Relaxed structures from a DFT study of B on Si's site next to Ti on Si's site in Si3N4 (P63/m)

They can include metastable forms, forms that only their symmetry keeps from distorting, and reference structures, such as a clean host or a free molecule. Many lattices were held, and may come from another functional. Learned potentials proposed many of the starting structures, and made any amorphous part.

A supercell with the defect (1 B, 48 N, 34 Si and 1 Ti atoms, charge -1), relaxed in r2SCAN:
84
Lattice="3.8027 -6.5865 -5.8122 3.8027 6.5865 -5.8122 7.6055 0 5.8122" pbc="T T T"
N 6.262 -1.958 -9.463
N 6.584 2.161 -9.502
Si 10.026 -1.15 -8.066
Si 7.392 2.652 -8.057
Si 5.404 -1.528 -8.011
N 6.503 2.146 -6.705
Si 7.816 -2.679 -6.551
N 10 -0.21 -6.576
Si 5.136 1.137 -6.576
Si 9.809 1.516 -6.555
N 6.237 -1.954 -6.547
N 5.186 -4.594 -5.097
Si 3.604 -3.91 -5.11
N 3.805 -2.19 -5.09
N 8.621 -2.174 -5.091
N 11.417 -2.186 -5.08
Si 5.398 -1.511 -5.09
Si 13.012 -1.511 -5.092
Si 10.027 -1.149 -5.109
N 5.211 0.218 -5.087
N 12.798 0.211 -5.102
N 9.004 1.973 -5.097
Ti 7.253 2.798 -5.094
N 4.96 4.388 -5.089
N 7.537 4.624 -5.086
B 6.226 5.477 -5.088
Si 6.013 -5.126 -3.668
Si 12.776 1.159 -3.651
Si 4.068 3.924 -3.666
N 6.165 6.335 -3.733
N 7.598 -4.392 -3.636
N 10.388 -4.383 -3.608
Si 7.808 -2.674 -3.633
N 6.229 -1.955 -3.629
N 2.403 -0.211 -3.597
N 9.992 -0.206 -3.64
Si 5.141 1.138 -3.598
Si 9.806 1.524 -3.639
N 3.787 2.204 -3.642
N 11.402 2.206 -3.626
N 10.021 4.629 -3.637
N 6.505 2.158 -3.478
N 5.179 -4.638 -2.212
Si 11.211 -3.914 -2.169
N 3.797 -2.22 -2.187
N 8.616 -2.164 -2.176
N 11.416 -2.2 -2.179
Si 5.378 -1.533 -2.168
Si 10.031 -1.153 -2.18
N 12.766 0.184 -2.214
N 8.973 1.966 -2.17
N 4.827 4.407 -2.184
N 7.616 4.396 -2.171
Si 9.206 5.073 -2.174
Si 2.42 -1.159 -2.108
N 5.17 0.184 -2.15
Si 7.389 2.685 -2.129
Si 8.979 -5.42 -0.735
N 7.602 -4.378 -0.74
N 10.386 -4.405 -0.734
Si 7.802 -2.66 -0.72
N 6.214 -1.962 -0.711
N 10.002 -0.204 -0.716
Si 5.188 1.169 -0.715
Si 2.213 1.458 -0.705
Si 9.807 1.525 -0.716
N 3.796 2.19 -0.733
N 6.586 2.196 -0.685
N 11.388 2.206 -0.716
Si 11.669 3.928 -0.699
N 10.061 4.632 -0.72
N 2.362 -0.254 -0.634
N 8.617 -2.163 0.732
Si 5.362 -1.458 0.734
N 5.29 0.261 0.739
N 8.969 1.96 0.744
Si 10.026 -1.151 0.75
Si 7.395 2.684 0.754
Si 7.804 -2.661 2.187
Si 5.189 1.176 2.186
Si 9.814 1.514 2.195
N 8.619 -2.171 3.631
N 5.216 0.214 3.631
N 8.983 1.952 3.65

A supercell with the defect (1 B, 48 N, 34 Si and 1 Ti atoms, charge -1), relaxed in HSE06:
84
Lattice="3.8027 -6.5865 -5.8122 3.8027 6.5865 -5.8122 7.6055 0 5.8122" pbc="T T T"
N 6.262 -1.96 -9.463
N 6.582 2.163 -9.501
Si 10.028 -1.149 -8.067
Si 7.391 2.653 -8.057
Si 5.405 -1.529 -8.012
N 6.505 2.151 -6.698
Si 7.817 -2.681 -6.551
N 10.002 -0.209 -6.576
Si 5.137 1.138 -6.574
Si 9.809 1.518 -6.554
N 6.237 -1.955 -6.548
N 5.184 -4.596 -5.095
Si 3.602 -3.91 -5.11
N 3.805 -2.19 -5.092
N 8.623 -2.175 -5.09
N 11.417 -2.187 -5.08
Si 5.398 -1.513 -5.09
Si 13.012 -1.513 -5.092
Si 10.028 -1.148 -5.11
N 5.21 0.217 -5.087
N 12.799 0.21 -5.1
N 9 1.976 -5.096
Ti 7.254 2.803 -5.094
N 4.959 4.394 -5.088
N 7.533 4.619 -5.089
B 6.22 5.477 -5.088
Si 6.012 -5.126 -3.667
Si 4.07 3.924 -3.665
N 6.167 6.334 -3.735
N 7.597 -4.393 -3.635
N 10.388 -4.386 -3.61
Si 7.81 -2.676 -3.633
N 6.23 -1.956 -3.63
N 2.404 -0.21 -3.598
N 9.993 -0.205 -3.642
Si 5.141 1.138 -3.598
Si 12.775 1.159 -3.649
Si 9.806 1.526 -3.639
N 3.788 2.205 -3.643
N 11.402 2.206 -3.626
N 10.02 4.629 -3.639
N 6.506 2.16 -3.484
N 5.178 -4.639 -2.211
Si 11.21 -3.915 -2.17
N 3.797 -2.219 -2.19
N 8.618 -2.164 -2.175
N 11.416 -2.2 -2.181
Si 5.378 -1.534 -2.17
Si 10.032 -1.153 -2.181
N 12.769 0.184 -2.211
N 8.973 1.968 -2.169
N 4.828 4.407 -2.182
N 7.616 4.396 -2.17
Si 9.206 5.072 -2.175
Si 2.421 -1.158 -2.107
N 5.17 0.184 -2.15
Si 7.388 2.685 -2.13
Si 8.977 -5.421 -0.734
N 7.601 -4.378 -0.738
N 10.385 -4.405 -0.735
Si 7.803 -2.66 -0.719
N 6.214 -1.962 -0.712
N 10.004 -0.203 -0.717
Si 5.186 1.168 -0.715
Si 2.212 1.456 -0.703
Si 9.808 1.527 -0.716
N 3.795 2.189 -0.733
N 6.586 2.193 -0.687
N 11.39 2.207 -0.715
Si 11.67 3.929 -0.698
N 10.061 4.63 -0.721
N 2.359 -0.257 -0.631
N 8.618 -2.163 0.733
Si 5.359 -1.46 0.733
Si 10.028 -1.15 0.749
N 5.286 0.26 0.738
N 8.97 1.961 0.744
Si 7.394 2.684 0.753
Si 7.805 -2.661 2.187
Si 5.187 1.175 2.186
Si 9.815 1.516 2.196
N 8.619 -2.17 3.631
N 5.215 0.213 3.632
N 8.983 1.951 3.651

A supercell with the defect (1 B, 48 N, 34 Si and 1 Ti atoms, charge -1), relaxed in PBEsol:
84
Lattice="3.8027 -6.5865 -5.8122 3.8027 6.5865 -5.8122 7.6055 0 5.8122" pbc="T T T"
N 6.276 -1.966 -9.463
N 6.569 2.158 -9.503
Si 10.036 -1.134 -8.068
Si 7.378 2.654 -8.058
Si 5.413 -1.543 -8.012
N 6.491 2.145 -6.702
Si 7.833 -2.685 -6.551
N 10.002 -0.194 -6.577
Si 5.126 1.124 -6.574
Si 9.798 1.535 -6.554
N 6.249 -1.963 -6.548
N 5.178 -4.582 -5.098
Si 3.588 -3.908 -5.111
N 3.806 -2.19 -5.091
N 8.637 -2.174 -5.091
N 11.418 -2.185 -5.078
Si 5.406 -1.528 -5.09
Si 13.019 -1.525 -5.092
Si 10.036 -1.135 -5.111
N 5.207 0.203 -5.087
N 12.791 0.198 -5.101
N 8.98 1.994 -5.098
Ti 7.227 2.806 -5.095
N 4.987 4.391 -5.09
N 7.53 4.625 -5.085
B 6.225 5.481 -5.088
Si 6.007 -5.118 -3.67
Si 4.088 3.922 -3.667
N 6.166 6.339 -3.744
N 7.596 -4.395 -3.636
N 10.373 -4.384 -3.607
Si 7.826 -2.679 -3.633
N 6.241 -1.965 -3.629
N 2.412 -0.198 -3.594
N 9.992 -0.19 -3.643
Si 5.133 1.124 -3.6
Si 12.764 1.148 -3.65
Si 9.794 1.543 -3.641
N 3.789 2.206 -3.646
N 11.398 2.207 -3.626
N 10.027 4.616 -3.637
N 6.494 2.158 -3.482
N 5.169 -4.631 -2.215
Si 11.196 -3.913 -2.168
N 3.797 -2.22 -2.19
N 8.631 -2.161 -2.175
N 11.417 -2.199 -2.18
Si 5.386 -1.55 -2.169
Si 10.042 -1.139 -2.181
N 5.166 0.17 -2.15
N 12.759 0.17 -2.213
N 8.963 1.979 -2.169
N 4.843 4.408 -2.183
N 7.617 4.4 -2.166
Si 9.214 5.059 -2.173
Si 2.432 -1.146 -2.105
Si 7.373 2.692 -2.129
Si 8.966 -5.433 -0.734
N 7.599 -4.377 -0.738
N 10.37 -4.408 -0.734
Si 7.817 -2.661 -0.719
N 6.221 -1.975 -0.71
N 10.01 -0.19 -0.716
Si 5.181 1.156 -0.716
Si 2.208 1.465 -0.704
Si 9.801 1.541 -0.716
N 3.795 2.186 -0.736
N 6.571 2.196 -0.685
N 11.39 2.209 -0.714
Si 11.688 3.926 -0.698
N 10.075 4.623 -0.719
N 2.364 -0.251 -0.622
N 8.631 -2.158 0.733
Si 5.362 -1.478 0.734
N 5.296 0.247 0.738
N 8.96 1.97 0.744
Si 10.038 -1.137 0.751
Si 7.379 2.687 0.755
Si 7.819 -2.663 2.186
Si 5.18 1.162 2.186
Si 9.809 1.53 2.196
N 8.633 -2.167 3.629
N 5.211 0.201 3.632
N 8.975 1.959 3.652

A supercell with the defect (1 B, 48 N, 34 Si and 1 Ti atoms, charge -1), relaxed in RPBE:
84
Lattice="3.8027 -6.5865 -5.8122 3.8027 6.5865 -5.8122 7.6055 0 5.8122" pbc="T T T"
N 6.277 -1.96 -9.464
N 6.573 2.154 -9.504
Si 10.033 -1.136 -8.068
Si 7.38 2.651 -8.059
Si 5.413 -1.54 -8.012
N 6.496 2.136 -6.705
Si 7.831 -2.683 -6.551
N 9.998 -0.197 -6.577
Si 5.128 1.124 -6.575
Si 9.8 1.531 -6.554
N 6.249 -1.957 -6.548
N 5.179 -4.583 -5.098
Si 3.591 -3.909 -5.111
N 3.806 -2.189 -5.09
N 8.633 -2.171 -5.09
N 11.418 -2.185 -5.079
Si 5.406 -1.524 -5.09
Si 13.019 -1.522 -5.092
Si 10.034 -1.136 -5.11
N 5.212 0.206 -5.087
N 12.794 0.2 -5.102
N 8.984 1.986 -5.098
Ti 7.23 2.807 -5.095
N 4.983 4.391 -5.09
N 7.533 4.632 -5.085
B 6.223 5.484 -5.088
Si 6.006 -5.118 -3.669
Si 12.766 1.148 -3.65
Si 4.085 3.923 -3.667
N 6.159 6.34 -3.742
N 7.597 -4.394 -3.636
N 10.376 -4.385 -3.607
Si 7.824 -2.677 -3.633
N 6.241 -1.96 -3.628
N 2.407 -0.2 -3.594
N 9.989 -0.193 -3.642
Si 5.134 1.124 -3.598
Si 9.795 1.539 -3.641
N 3.788 2.205 -3.645
N 11.399 2.206 -3.626
N 10.028 4.619 -3.638
N 6.498 2.15 -3.478
N 5.17 -4.634 -2.214
Si 11.198 -3.914 -2.168
N 3.796 -2.221 -2.188
N 8.627 -2.158 -2.175
N 11.417 -2.2 -2.179
Si 5.384 -1.548 -2.168
Si 10.04 -1.141 -2.181
N 12.76 0.171 -2.214
N 8.963 1.974 -2.169
N 4.839 4.411 -2.183
N 7.617 4.399 -2.169
Si 9.214 5.061 -2.174
Si 2.428 -1.147 -2.105
N 5.167 0.17 -2.148
Si 7.376 2.689 -2.128
Si 8.969 -5.431 -0.734
N 7.6 -4.377 -0.739
N 10.374 -4.41 -0.734
Si 7.815 -2.66 -0.72
N 6.222 -1.971 -0.71
N 10.005 -0.193 -0.716
Si 5.183 1.158 -0.716
Si 2.207 1.464 -0.705
Si 9.801 1.537 -0.716
N 3.795 2.187 -0.735
N 6.575 2.194 -0.685
N 11.389 2.208 -0.714
Si 11.685 3.927 -0.698
N 10.075 4.628 -0.719
N 2.355 -0.25 -0.625
N 8.627 -2.156 0.732
Si 5.366 -1.472 0.734
N 5.304 0.251 0.739
N 8.959 1.964 0.744
Si 10.035 -1.139 0.751
Si 7.381 2.686 0.755
Si 7.817 -2.662 2.186
Si 5.183 1.164 2.186
Si 9.809 1.526 2.195
N 8.629 -2.165 3.629
N 5.215 0.202 3.631
N 8.974 1.956 3.651
